Relaxed structures from a DFT study of interstitial Ir in Al3Ir (P63/mmc)

They can include metastable forms and reference structures, such as a clean host or a free molecule. Learned potentials proposed many of the starting structures, and made any amorphous part.

A periodic cell (Al108Ir37), relaxed in r2SCAN:
145
Lattice="6.4076 -11.0984 0 -12.8153 0 0 0 0 -15.4911" pbc="T T T"
Al -4.288 -9.879 -14.884
Al 4.296 -9.879 -14.884
Al 0.004 -9.845 -14.866
Al -2.112 -6.18 -14.866
Al 2.12 -6.18 -14.866
Al 0.004 -2.446 -14.884
Al -6.404 -6.144 -14.844
Al -8.518 -2.481 -14.844
Al -4.289 -2.481 -14.844
Ir -6.404 -8.64 -13.555
Ir -2.135 -8.636 -13.557
Ir 2.143 -8.636 -13.557
Al -8.538 -7.404 -13.571
Al -4.269 -7.404 -13.571
Ir 0.004 -4.932 -13.557
Al -10.677 -3.7 -13.571
Al -2.13 -3.7 -13.571
Ir -10.68 -1.233 -13.555
Ir -2.127 -1.233 -13.555
Al -8.542 -0.002 -13.571
Al -4.265 -0.002 -13.571
Al 0.004 -7.401 -13.509
Ir -8.542 -4.937 -13.534
Ir -4.265 -4.937 -13.534
Al -6.404 -3.702 -13.525
Ir -6.404 -1.233 -13.534
Al -12.811 -0.003 -13.541
Al -4.267 -9.867 -12.238
Al 0.004 -9.905 -12.227
Al 4.276 -9.867 -12.238
Al -6.404 -6.178 -12.246
Al -2.164 -6.149 -12.227
Al 2.173 -6.149 -12.227
Al -8.548 -2.464 -12.246
Al -4.259 -2.464 -12.246
Al 0.004 -2.469 -12.238
Al -6.404 -8.615 -11.007
Al -2.126 -8.631 -11.001
Al 2.134 -8.631 -11.001
Al -8.483 -4.903 -10.976
Al -4.323 -4.903 -10.976
Al 0.004 -4.942 -11.001
Al -6.404 -1.3 -10.976
Al -10.658 -1.245 -11.007
Al -2.149 -1.245 -11.007
Al -12.811 -0.003 -9.754
Al -2.126 -11.092 -9.677
Al 2.134 -11.092 -9.677
Ir -4.268 -9.868 -9.679
Ir 0.004 -9.854 -9.679
Ir 4.277 -9.868 -9.679
Al -4.257 -7.401 -9.677
Al 0.004 -7.402 -9.69
Al 4.265 -7.401 -9.677
Ir -6.404 -6.23 -9.736
Ir -2.12 -6.175 -9.679
Ir 2.128 -6.175 -9.679
Al -2.127 -3.712 -9.677
Al 2.135 -3.712 -9.677
Ir 0.004 -2.468 -9.679
Ir -8.593 -2.438 -9.736
Ir -4.214 -2.438 -9.736
Al -6.404 -3.702 -9.436
Al -6.404 -8.693 -8.387
Al -2.116 -8.625 -8.358
Al 2.124 -8.625 -8.358
Al 0.004 -4.954 -8.358
Al -8.507 -4.916 -8.363
Al -4.3 -4.916 -8.363
Al -6.404 -1.274 -8.363
Al -10.726 -1.206 -8.387
Al -2.081 -1.206 -8.387
Al -6.404 -6.292 -7.176
Al -8.646 -2.407 -7.176
Al -4.161 -2.407 -7.176
Al -4.243 -9.854 -7.12
Al 0.004 -9.898 -7.116
Al 4.251 -9.854 -7.12
Al -2.158 -6.153 -7.116
Al 2.166 -6.153 -7.116
Al 0.004 -2.497 -7.12
Al -6.404 -3.702 -6.72
Ir -8.596 -4.968 -5.883
Ir -4.211 -4.968 -5.883
Ir -6.404 -1.17 -5.883
Al -2.134 -11.097 -5.758
Al 2.142 -11.097 -5.757
Ir -6.404 -8.655 -5.814
Ir -2.131 -8.634 -5.805
Ir 2.139 -8.634 -5.805
Al -4.265 -7.405 -5.758
Al 0.004 -7.402 -5.805
Al 4.273 -7.405 -5.757
Ir 0.004 -4.936 -5.805
Al -2.127 -3.702 -5.757
Al 2.135 -3.702 -5.757
Ir -10.693 -1.226 -5.814
Ir -2.115 -1.226 -5.814
Al -12.811 -0.003 -5.847
Al -4.274 -9.872 -4.489
Al 0.004 -9.901 -4.48
Al 4.283 -9.872 -4.489
Al -6.404 -6.206 -4.493
Al -2.16 -6.152 -4.48
Al 2.169 -6.152 -4.48
Al -8.572 -2.45 -4.493
Al -4.236 -2.45 -4.493
Al 0.004 -2.461 -4.489
Ir -6.404 -3.702 -4.32
Al -2.114 -8.625 -3.258
Al 2.123 -8.625 -3.258
Al 0.004 -4.955 -3.258
Al -8.483 -4.903 -3.266
Al -4.324 -4.903 -3.266
Al -6.404 -1.3 -3.266
Al -6.404 -8.65 -3.24
Al -10.689 -1.228 -3.24
Al -2.118 -1.228 -3.24
Al -2.116 -11.096 -1.995
Al 2.125 -11.096 -1.995
Ir -4.264 -9.866 -1.95
Ir 4.272 -9.866 -1.95
Al -4.256 -7.39 -1.995
Al 4.264 -7.39 -1.995
Al -2.135 -3.718 -1.995
Al 2.144 -3.717 -1.995
Ir 0.004 -2.473 -1.95
Ir 0.004 -9.841 -1.922
Al 0.004 -7.401 -1.892
Ir -2.109 -6.182 -1.922
Ir 2.117 -6.182 -1.922
Al -12.811 -0.003 -1.873
Ir -6.404 -6.242 -1.831
Al -6.403 -3.702 -1.822
Ir -8.604 -2.432 -1.831
Ir -4.203 -2.432 -1.831
Al -6.404 -8.594 -0.618
Al -2.152 -8.646 -0.626
Al 2.16 -8.646 -0.626
Al -8.561 -4.948 -0.614
Al -4.245 -4.948 -0.614
Al 0.004 -4.912 -0.626
Al -10.64 -1.256 -0.618
Al -2.167 -1.256 -0.618
Al -6.403 -1.21 -0.614

A periodic cell (Al108Ir37), relaxed in r2SCAN:
145
Lattice="6.4076 -11.0984 0 -12.8153 0 0 0 0 -15.4911" pbc="T T T"
Al -4.283 -9.88 -14.891
Al 4.292 -9.88 -14.891
Al 0.004 -9.813 -14.862
Al -2.081 -6.2 -14.862
Al 2.09 -6.201 -14.862
Al -6.404 -6.134 -14.887
Al -8.507 -2.49 -14.887
Al -4.301 -2.492 -14.887
Al 0.004 -2.454 -14.892
Al -6.404 -3.705 -13.813
Ir -6.404 -8.651 -13.57
Ir -2.131 -8.637 -13.57
Ir 2.139 -8.638 -13.57
Al -4.274 -7.414 -13.573
Al 4.282 -7.414 -13.572
Ir 0.004 -4.939 -13.57
Al -2.127 -3.696 -13.572
Al 2.135 -3.695 -13.573
Ir -10.687 -1.232 -13.57
Ir -2.12 -1.232 -13.57
Al -8.55 -0.006 -13.572
Al -4.257 -0.006 -13.573
Al 0.004 -0.006 -13.56
Al 0.004 -7.405 -13.496
Ir -8.593 -4.969 -13.513
Ir -4.214 -4.969 -13.513
Ir -6.404 -1.177 -13.513
Al -6.403 -6.107 -12.273
Al -8.484 -2.504 -12.273
Al -4.324 -2.504 -12.273
Al -4.274 -9.874 -12.249
Al 0.004 -9.89 -12.242
Al 4.282 -9.875 -12.249
Al -2.149 -6.162 -12.242
Al 2.156 -6.161 -12.242
Al 0.004 -2.465 -12.249
Al -6.404 -8.6 -11.022
Al -2.132 -8.638 -11.011
Al 2.14 -8.638 -11.011
Al -8.547 -4.943 -11.003
Al -4.259 -4.943 -11.003
Al 0.004 -4.938 -11.011
Al -10.643 -1.258 -11.022
Al -2.164 -1.258 -11.022
Al -6.404 -1.23 -11.003
Ir -4.265 -9.869 -9.692
Ir 0.004 -9.866 -9.695
Ir 4.273 -9.869 -9.692
Al -4.265 -7.405 -9.678
Al 0.004 -7.405 -9.709
Al 4.273 -7.405 -9.678
Ir -6.404 -6.175 -9.716
Ir -2.127 -6.174 -9.694
Ir 2.136 -6.174 -9.695
Al -6.404 -3.705 -9.723
Al -2.13 -3.707 -9.678
Al 2.138 -3.707 -9.678
Ir -8.542 -2.47 -9.716
Ir -4.265 -2.47 -9.716
Ir 0.004 -2.475 -9.692
Al -8.538 -0.003 -9.678
Al -4.269 -0.003 -9.678
Al 0.004 -0.006 -9.74
Al -6.403 -8.66 -8.383
Al -2.112 -8.626 -8.365
Al 2.12 -8.626 -8.365
Al 0.004 -4.962 -8.365
Al -8.518 -4.926 -8.404
Al -4.289 -4.926 -8.405
Al -6.403 -1.264 -8.404
Al -10.695 -1.228 -8.383
Al -2.112 -1.227 -8.383
Al -4.247 -9.859 -7.132
Al 0.004 -9.911 -7.141
Al 4.256 -9.859 -7.132
Al -6.403 -6.197 -7.144
Al -2.167 -6.151 -7.141
Al 2.175 -6.151 -7.141
Al -8.562 -2.459 -7.144
Al -4.245 -2.46 -7.145
Al 0.004 -2.495 -7.132
Al 0.004 -7.405 -5.885
Ir -8.604 -4.975 -5.927
Ir -4.203 -4.976 -5.928
Al -6.403 -3.705 -5.939
Ir -6.404 -1.164 -5.927
Al 0.004 -0.006 -5.866
Ir -6.404 -8.665 -5.836
Ir -2.135 -8.64 -5.808
Ir 2.144 -8.64 -5.808
Al -8.524 -7.409 -5.763
Al -4.283 -7.409 -5.763
Ir 0.004 -4.934 -5.808
Al -10.672 -3.689 -5.764
Al -2.135 -3.689 -5.764
Ir -10.699 -1.225 -5.836
Ir -2.109 -1.225 -5.836
Al -8.551 -0.017 -5.763
Al -4.256 -0.016 -5.764
Al -4.285 -9.881 -4.5
Al 0.005 -9.855 -4.518
Al 4.293 -9.881 -4.5
Al -2.118 -6.179 -4.518
Al 2.126 -6.179 -4.518
Al -6.404 -6.107 -4.492
Al -8.484 -2.504 -4.492
Al -4.324 -2.504 -4.493
Al 0.004 -2.452 -4.5
Ir -6.405 -3.705 -3.439
Al -6.404 -8.604 -3.278
Al -2.125 -8.634 -3.269
Al 2.134 -8.634 -3.269
Al -8.572 -4.958 -3.265
Al -4.236 -4.956 -3.265
Al 0.004 -4.946 -3.269
Al -10.647 -1.255 -3.278
Al -2.161 -1.255 -3.278
Al -6.404 -1.202 -3.265
Ir -4.269 -9.871 -1.953
Ir 4.277 -9.871 -1.953
Al -4.265 -7.409 -2.001
Al 4.274 -7.409 -2
Al -2.127 -3.705 -2
Al 2.135 -3.705 -2.001
Ir 0.004 -2.471 -1.953
Al -8.542 -0.002 -2
Al -4.265 -0.001 -2
Al 0.004 -0.006 -1.953
Ir 0.004 -9.851 -1.944
Al 0.004 -7.405 -1.911
Ir -6.403 -6.237 -1.875
Ir -2.114 -6.181 -1.944
Ir 2.123 -6.181 -1.944
Ir -8.597 -2.439 -1.875
Ir -4.211 -2.439 -1.876
Al -6.403 -3.705 -1.039
Al -2.156 -8.652 -0.638
Al 2.164 -8.652 -0.638
Al -6.403 -8.607 -0.642
Al -8.646 -4.999 -0.582
Al -4.161 -5.001 -0.582
Al 0.004 -4.91 -0.638
Al -10.649 -1.254 -0.642
Al -2.158 -1.254 -0.642
Al -6.403 -1.116 -0.582

A periodic cell (Al108Ir37), relaxed in r2SCAN:
145
Lattice="6.4076 -11.0984 0 -12.8153 0 0 0 0 -15.4911" pbc="T T T"
Al 4.369 -9.95 -14.885
Al -4.397 -9.862 -14.883
Al 0.022 -9.82 -14.858
Al -2.137 -6.223 -14.883
Al 2.08 -6.16 -14.88
Al 0.037 -2.333 -14.882
Al -6.352 -6.112 -14.847
Al -8.477 -2.532 -14.814
Al -4.35 -2.477 -14.811
Ir -6.503 -8.617 -13.681
Al 4.226 -7.399 -13.688
Al -2.104 -3.688 -13.704
Al -8.54 -0.008 -13.685
Ir -2.064 -8.645 -13.62
Ir 2.096 -8.63 -13.561
Ir -8.547 -4.947 -13.563
Ir -4.222 -4.856 -13.619
Ir 0.03 -4.928 -13.568
Al -10.654 -3.694 -13.586
Ir -10.664 -1.246 -13.573
Ir -6.438 -1.246 -13.554
Ir -2.172 -1.243 -13.576
Al -4.274 -7.38 -13.517
Al 0 -7.38 -13.491
Al -4.31 -0.018 -13.544
Al -6.395 -3.716 -13.349
Al -0.012 -0.001 -13.242
Al -4.049 -9.886 -12.285
Al 4.097 -9.748 -12.294
Al -2.146 -6.067 -12.27
Al -0.028 -2.639 -12.284
Al -0.133 -9.891 -12.206
Al -6.578 -6.325 -12.195
Al 2.193 -6.154 -12.241
Al -4.061 -2.504 -12.133
Al -8.697 -2.317 -12.141
Ir -4.898 -7.813 -11.21
Al -6.447 -9.611 -11.058
Al 2.016 -8.621 -10.986
Al -4.388 -5.206 -11.001
Al 0.028 -5 -10.975
Al -8.505 -4.857 -10.984
Al -6.337 -1.324 -11.017
Al -11.339 -0.902 -11.034
Al -1.584 -0.895 -11.049
Al -2.316 -8.443 -10.939
Al -8.529 -0.068 -9.96
Al -2.202 -3.636 -9.894
Al -8.539 -7.392 -9.848
Ir 0.016 -9.882 -9.662
Ir 4.213 -9.852 -9.682
Ir 2.11 -6.168 -9.699
Ir -2.076 -6.07 -9.713
Al -10.657 -3.665 -9.74
Ir -0.023 -2.526 -9.701
Al -4.265 -0.024 -9.734
Ir -4.193 -10.002 -9.562
Al -0.037 -7.415 -9.598
Ir -6.494 -6.077 -9.562
Al -6.373 -3.706 -9.639
Ir -8.468 -2.524 -9.627
Ir -4.327 -2.448 -9.598
Al -4.186 -7.368 -8.938
Al 0 -0.043 -8.845
Al -6.507 -8.505 -8.451
Al 2.195 -8.627 -8.373
Al -8.537 -4.972 -8.356
Al -0.06 -4.868 -8.371
Al -10.469 -1.261 -8.422
Al -2.253 -1.342 -8.4
Al -6.451 -1.201 -8.37
Al -2.101 -8.896 -8.306
Al -4.2 -4.809 -8.326
Al 4.307 -9.924 -7.152
Al -2.127 -6.269 -7.19
Al 0.047 -2.39 -7.177
Al -4.4 -9.897 -7.141
Al 0.079 -9.863 -7.1
Al -6.356 -6.115 -7.105
Al 2.098 -6.15 -7.149
Al -8.49 -2.522 -7.089
Al -4.342 -2.434 -7.062
Al -4.25 -7.412 -6.092
Al -0.014 -0.021 -6.005
Al -2.144 -11.094 -5.864
Al -8.542 -7.39 -5.864
Al -2.112 -3.727 -5.891
Al 2.14 -11.09 -5.755
Ir -6.435 -8.614 -5.773
Ir -2.057 -8.647 -5.762
Ir 2.143 -8.626 -5.811
Al 0.022 -7.389 -5.77
Ir -8.549 -4.926 -5.782
Ir -4.27 -4.887 -5.751
Ir 0.029 -4.942 -5.806
Al 2.137 -3.706 -5.81
Ir -10.64 -1.273 -5.787
Ir -2.189 -1.275 -5.785
Ir -6.409 -1.228 -5.782
Al -6.413 -3.7 -5.705
Al -0.032 -9.883 -4.481
Al 4.316 -9.856 -4.529
Al -4.268 -9.832 -4.545
Al -6.355 -6.237 -4.508
Al -2.192 -6.173 -4.537
Al 2.175 -6.16 -4.497
Al -4.209 -2.488 -4.466
Al -0.014 -2.455 -4.534
Al -8.578 -2.429 -4.467
Al -6.387 -8.672 -3.26
Al -2.135 -8.607 -3.25
Al 2.128 -8.645 -3.264
Al -0.001 -4.956 -3.272
Al -8.494 -4.918 -3.252
Al -10.729 -1.202 -3.259
Al -2.107 -1.197 -3.252
Al -4.295 -4.942 -3.24
Al -6.38 -1.265 -3.244
Ir -4.27 -9.87 -1.961
Ir 4.27 -9.867 -1.953
Al 4.27 -7.398 -1.992
Ir -2.133 -6.163 -1.952
Al -10.672 -3.697 -1.952
Al -2.135 -3.697 -1.997
Al -8.534 -0.003 -1.994
Ir 0.01 -9.867 -1.933
Al -4.269 -7.398 -1.936
Al 0.004 -7.399 -1.899
Ir -6.408 -6.164 -1.944
Ir 2.139 -6.166 -1.936
Al -6.4 -3.7 -1.874
Ir -8.529 -2.468 -1.907
Ir -4.271 -2.463 -1.917
Ir 0 -2.465 -1.946
Al -4.27 -0.002 -1.936
Al -0.001 -0.001 -1.869
Al -6.438 -8.565 -0.652
Al -2.16 -8.682 -0.634
Al 2.184 -8.645 -0.618
Al -8.551 -4.965 -0.616
Al -4.228 -4.912 -0.629
Al -0.024 -4.88 -0.629
Al -2.189 -1.289 -0.618
Al -10.594 -1.238 -0.619
Al -6.422 -1.202 -0.607

A periodic cell (Al108Ir37), relaxed in r2SCAN:
145
Lattice="6.4076 -11.0984 0 -12.8153 0 0 0 0 -15.4911" pbc="T T T"
Al -4.297 -9.879 -14.861
Al -0.042 -9.844 -14.889
Al 4.309 -9.844 -14.886
Al -6.431 -6.158 -14.882
Al 2.133 -6.16 -14.885
Al -2.139 -6.143 -14.875
Al -8.554 -2.457 -14.883
Al -4.271 -2.501 -14.894
Al -0.014 -2.448 -14.865
Al 2.121 -11.092 -13.616
Ir -6.422 -8.625 -13.592
Ir -2.144 -8.624 -13.567
Ir 2.119 -8.621 -13.552
Al -4.285 -7.392 -13.61
Al 4.257 -7.392 -13.551
Ir -8.562 -4.923 -13.577
Ir -4.281 -4.924 -13.595
Al -6.422 -3.694 -13.562
Al 2.122 -3.692 -13.581
Ir -10.691 -1.23 -13.564
Ir -6.424 -1.23 -13.564
Ir -2.148 -1.227 -13.563
Al -2.151 -11.093 -13.547
Al 6.395 -11.093 -13.505
Al -0.012 -7.39 -13.537
Ir -0.011 -4.927 -13.545
Al -2.145 -3.691 -13.54
Al 0.001 -9.876 -12.252
Al -4.259 -9.807 -12.255
Al -6.406 -6.174 -12.285
Al -2.186 -6.177 -12.271
Al -4.289 -2.433 -12.255
Al 4.194 -9.857 -12.241
Al 2.125 -6.133 -12.243
Al -8.574 -2.471 -12.239
Al 0.012 -2.507 -12.215
Al -6.467 -8.644 -11.025
Al -2.069 -8.606 -10.973
Al 2.038 -8.562 -10.972
Al -0.051 -5.03 -10.977
Al -8.533 -4.947 -11.02
Al -4.295 -4.9 -11.026
Al -10.692 -1.179 -11.012
Al -6.443 -1.227 -11.003
Al -2.127 -1.242 -11.004
Ir -4.299 -9.941 -9.777
Al -4.325 -7.409 -9.837
Ir -6.515 -6.125 -9.807
Ir -2.174 -6.127 -9.794
Al -10.682 -3.675 -9.773
Al 2.125 -11.09 -9.741
Al 6.377 -11.084 -9.651
Ir 0.005 -9.888 -9.707
Ir 4.239 -9.877 -9.701
Al 4.24 -7.416 -9.661
Ir 2.127 -6.133 -9.695
Al -6.405 -3.691 -9.666
Ir -0.014 -2.453 -9.665
Ir -8.542 -2.45 -9.684
Ir -4.278 -2.438 -9.707
Al -2.142 -11.079 -9.633
Al -2.154 -3.691 -9.634
Al -0.037 -7.383 -9.304
Al -6.334 -8.587 -8.384
Al -4.301 -4.974 -8.385
Al -8.543 -4.922 -8.398
Al 0.06 -4.856 -8.362
Al -10.691 -1.23 -8.382
Al -6.393 -1.248 -8.38
Al -2.159 -1.207 -8.37
Al 2.134 -8.659 -8.344
Al -2.142 -8.632 -8.302
Ir -4.144 -7.371 -7.351
Al -0.007 -9.912 -7.151
Al -2.049 -6.061 -7.168
Al 2.168 -6.148 -7.159
Al -4.245 -9.881 -7.11
Al 4.312 -9.831 -7.147
Al -6.394 -6.167 -7.143
Al -8.564 -2.466 -7.144
Al -4.249 -2.493 -7.145
Al -0.004 -2.438 -7.117
Al 0.007 -7.414 -6.203
Al -6.409 -3.697 -5.914
Al -6.392 -11.078 -5.844
Ir -6.428 -8.632 -5.796
Ir 2.179 -8.643 -5.807
Al -8.531 -7.377 -5.84
Ir -8.555 -4.909 -5.826
Ir -4.277 -4.857 -5.764
Ir 0.018 -4.89 -5.799
Al -10.675 -3.694 -5.777
Al -2.135 -3.682 -5.802
Ir -10.675 -1.245 -5.807
Ir -6.392 -1.246 -5.83
Ir -2.116 -1.214 -5.818
Al -8.524 -0.018 -5.841
Al -4.262 -0.002 -5.808
Ir -2.094 -8.698 -5.684
Al -4.256 -7.381 -4.936
Al -0.006 -9.765 -4.523
Al 4.301 -9.843 -4.514
Al -1.932 -6.192 -4.483
Al 2.055 -6.224 -4.534
Al -6.49 -6.064 -4.456
Al -8.502 -2.469 -4.508
Al -4.302 -2.498 -4.506
Al -0.008 -2.44 -4.496
Al -4.24 -9.968 -4.439
Al -6.365 -8.584 -3.292
Al 2.155 -8.644 -3.262
Al -4.21 -4.992 -3.289
Al -8.624 -4.927 -3.261
Al -6.4 -1.182 -3.28
Al -2.158 -1.223 -3.271
Al -2.151 -8.634 -3.227
Al 0.041 -4.884 -3.232
Al -10.662 -1.281 -3.238
Al -4.275 -7.394 -2.195
Al 6.397 -11.086 -1.96
Ir 4.26 -9.865 -1.95
Al 0.006 -7.403 -1.956
Ir 2.13 -6.16 -1.954
Al -6.401 -3.688 -2
Al -2.125 -11.096 -1.922
Al 2.136 -11.093 -1.937
Ir -4.269 -9.919 -1.883
Ir 0.012 -9.865 -1.944
Al 4.264 -7.403 -1.944
Ir -6.468 -6.13 -1.898
Ir -2.082 -6.133 -1.9
Al -10.681 -3.693 -1.877
Al -2.142 -3.684 -1.935
Ir -8.545 -2.463 -1.949
Ir 0 -2.457 -1.936
Ir -4.271 -2.447 -1.948
Al -6.356 -8.595 -0.663
Al -4.293 -4.988 -0.667
Al -2.204 -8.589 -0.629
Al 2.13 -8.637 -0.62
Al -8.523 -4.925 -0.636
Al -0.018 -4.934 -0.611
Al -10.695 -1.211 -0.619
Al -6.399 -1.24 -0.633
Al -2.143 -1.219 -0.629

A periodic cell (Al108Ir37), relaxed in r2SCAN:
145
Lattice="6.4076 -11.0984 0 -12.8153 0 0 0 0 -15.4911" pbc="T T T"
Al 4.267 -9.88 -14.884
Al -4.303 -9.837 -14.896
Al 0.037 -9.833 -14.887
Al -6.389 -6.17 -14.877
Al -2.129 -6.177 -14.866
Al 2.111 -6.17 -14.86
Al -8.548 -2.504 -14.891
Al -4.268 -2.462 -14.887
Al 0.003 -2.47 -14.884
Ir -6.405 -8.636 -13.598
Ir -2.136 -8.636 -13.565
Ir 2.135 -8.638 -13.592
Al 4.271 -7.404 -13.612
Ir -8.541 -4.934 -13.568
Ir -0.003 -4.935 -13.563
Al -2.136 -3.705 -13.583
Ir -10.685 -1.239 -13.565
Ir -6.407 -1.243 -13.553
Ir -2.136 -1.244 -13.579
Al -8.545 -0.006 -13.618
Al -4.273 -0.007 -13.552
Al -0.002 -0.005 -13.564
Al -4.269 -7.402 -13.541
Al -0.002 -7.403 -13.506
Ir -4.273 -4.935 -13.548
Al -6.406 -3.705 -13.54
Al 2.133 -3.705 -13.547
Al -4.25 -9.889 -12.257
Al 4.268 -9.851 -12.287
Al -6.442 -6.194 -12.275
Al 2.194 -6.176 -12.253
Al -8.551 -2.45 -12.254
Al -0.032 -9.926 -12.242
Al -2.163 -6.125 -12.216
Al -4.25 -2.483 -12.244
Al -0.02 -2.482 -12.24
Al -6.388 -8.659 -11.029
Al 2.098 -8.672 -11.026
Al -2.138 -8.61 -11.006
Al 0.042 -4.962 -11.011
Al -8.485 -4.878 -10.974
Al -4.38 -4.919 -10.98
Al -10.691 -1.258 -11.005
Al -6.396 -1.341 -10.973
Al -2.144 -1.208 -11.022
Ir 4.255 -9.971 -9.809
Al 4.243 -7.434 -9.843
Ir -6.389 -6.206 -9.798
Ir 2.065 -6.146 -9.773
Al -2.117 -3.705 -9.773
Al -6.399 -11.092 -9.671
Ir -4.251 -9.876 -9.709
Ir -0.026 -9.877 -9.702
Al 0 -7.422 -9.65
Ir -2.129 -6.175 -9.666
Ir -4.25 -2.481 -9.695
Ir 0.015 -2.466 -9.685
Ir -8.561 -2.441 -9.708
Al -8.542 -0.003 -9.742
Al -4.302 -0.01 -9.659
Al -4.272 -7.41 -9.636
Al -10.665 -3.706 -9.633
Al -6.412 -3.73 -9.312
Al -2.125 -8.655 -8.371
Al -6.462 -8.624 -8.389
Al 2.209 -8.582 -8.384
Al -4.179 -4.912 -8.364
Al -0.006 -4.933 -8.382
Al -10.686 -1.202 -8.381
Al -2.126 -1.228 -8.399
Al -8.543 -4.923 -8.302
Al -6.433 -1.212 -8.345
Ir -8.47 -7.288 -7.356
Al -6.28 -6.134 -7.17
Al -8.59 -2.437 -7.151
Al -4.24 -2.439 -7.16
Al -4.286 -9.821 -7.148
Al 0.048 -9.838 -7.147
Al 4.274 -9.841 -7.145
Al -2.116 -6.173 -7.118
Al 2.128 -6.12 -7.106
Al -0.01 -2.473 -7.144
Al -6.419 -3.676 -6.202
Al -6.41 -11.089 -5.913
Al -2.135 -11.077 -5.809
Al 2.159 -11.089 -5.843
Ir -6.351 -8.662 -5.772
Ir -2.115 -8.614 -5.819
Ir 2.121 -8.641 -5.793
Al -4.261 -7.395 -5.806
Al 0.022 -7.386 -5.844
Ir -4.229 -4.927 -5.801
Ir -0.009 -4.913 -5.808
Al -10.687 -3.661 -5.838
Al -2.13 -3.688 -5.778
Ir -10.685 -1.201 -5.832
Ir -6.399 -1.182 -5.809
Ir -2.123 -1.246 -5.828
Ir -8.581 -4.852 -5.684
Al -8.524 -7.383 -4.939
Al 4.313 -9.977 -4.459
Al -4.317 -9.863 -4.509
Al 0.032 -9.842 -4.515
Al -2.12 -6.176 -4.496
Al -6.331 -5.965 -4.484
Al -8.461 -2.511 -4.522
Al -4.363 -2.496 -4.535
Al 0.016 -2.418 -4.509
Al 2.06 -6.078 -4.438
Al -2.14 -8.646 -3.272
Al 2.195 -8.61 -3.291
Al -6.433 -8.538 -3.293
Al -2.174 -1.295 -3.262
Al -10.633 -1.241 -3.282
Al -6.409 -1.201 -3.262
Al -8.555 -4.934 -3.228
Al -4.212 -4.911 -3.233
Al -0.035 -4.883 -3.239
Al -8.543 -7.394 -2.196
Al -6.396 -11.087 -2.002
Ir -4.256 -9.864 -1.951
Ir -0.007 -9.865 -1.951
Al 0.003 -7.404 -1.961
Al -6.409 -3.682 -1.956
Ir -4.271 -2.464 -1.955
Ir 0.001 -2.459 -1.95
Al -2.133 -11.091 -1.938
Al 2.128 -11.093 -1.944
Ir 4.271 -9.924 -1.9
Al -4.264 -7.402 -1.937
Ir -2.129 -6.161 -1.937
Ir -6.354 -6.125 -1.902
Ir 2.089 -6.127 -1.883
Al -10.673 -3.68 -1.923
Al -2.133 -3.694 -1.878
Ir -8.539 -2.446 -1.945
Al -6.467 -8.613 -0.67
Al 2.193 -8.595 -0.663
Al -2.128 -8.635 -0.63
Al -8.541 -5.004 -0.63
Al -4.283 -4.938 -0.612
Al 0.011 -4.947 -0.618
Al -10.682 -1.212 -0.634
Al -6.416 -1.226 -0.62
Al -2.119 -1.21 -0.637
